Crystal record: ScSiO (R-3m)

ScSiO was built from GdSiO (R-3m; itself a constructed crystal) by replacing Gd by La, then replacing La by Sc.

Our DFT code relaxed the cell in r2SCAN, with our DFT code's soft PAW datasets, plane waves to 500 eV, Gaussian smearing of 0.1 eV. That geometry also served for RPA@r2SCAN (VASP). A copy was also relaxed with the hybrid HSE06 (our DFT code) and PBEsol (VASP).

Computing times, on virtual CPUs of a shared AMD EPYC server
Method | k-points | One run
r2SCAN (our DFT code) | 11×11×4 | 40 s on 1 CPU
r2SCAN (VASP) | 11×11×4 | not given
PBEsol (VASP) | 11×11×4 | not given
r2SCAN (our DFT code, second run) | 11×11×4 | 31 s on 1 CPU
TM (VASP) | 11×11×4 | not given
HSE06 (our DFT code) | 10×10×4 | 50 s on 4 CPUs
RPA@r2SCAN (VASP) | n/a | not given
One run is the wall time to compute the 6-atom cell from scratch, at fixed geometry with those k-points, plus any analysis of its bands, orbitals and charges, which differs between methods. The RPA's time for a cell covers about twenty starts of its program, on the primitive cell and several k-meshes, which count as one run.

The RPA's numerical error is about 5 meV per atom in a crystal with a clear gap and 15 in one without, or at times three times that, so it doesn't resolve smaller differences.

Band gap (eV): r2SCAN gives 0.33, HSE06 gives 0.80, PBEsol gives 0.13
Formation energy (eV/atom): r2SCAN gives −2.245, HSE06 gives −2.180, PBEsol gives −2.146, RPA@r2SCAN gives −2.205
Volume per atom (Å³): r2SCAN gives 14.66, HSE06 gives 14.59, PBEsol gives 14.40
Bulk modulus (GPa): HSE06 gives 124
Harmonic-mean electron mass (m_e): r2SCAN gives 0.781, HSE06 gives 0.780
Harmonic-mean hole mass (m_e): r2SCAN gives 0.86, HSE06 gives 0.80
Shear modulus (GPa): HSE06 gives 74
Debye temperature from elasticity (K): HSE06 gives 633

In r2SCAN the gap is indirect; the conduction edge is mainly Sc d. The machine-learned potential MACE-MPA-0 disagrees on the bulk modulus, giving 69 GPa.

At 0 K, HSE06 finds no imaginary vibration at the zone centre.

{"space_group": "R-3m (No. 166, hexagonal axes)", "abc_angstrom": [3.611, 3.611, 23.365], "angles": [90, 90, 120], "sites": [["O", "6c", 0, 0, 0.1311], ["Si", "6c", 0, 0, 0.3551], ["Sc", "6c", 0, 0, 0.222]]}

Sc has 4 O at 2.12 to 2.14 Å.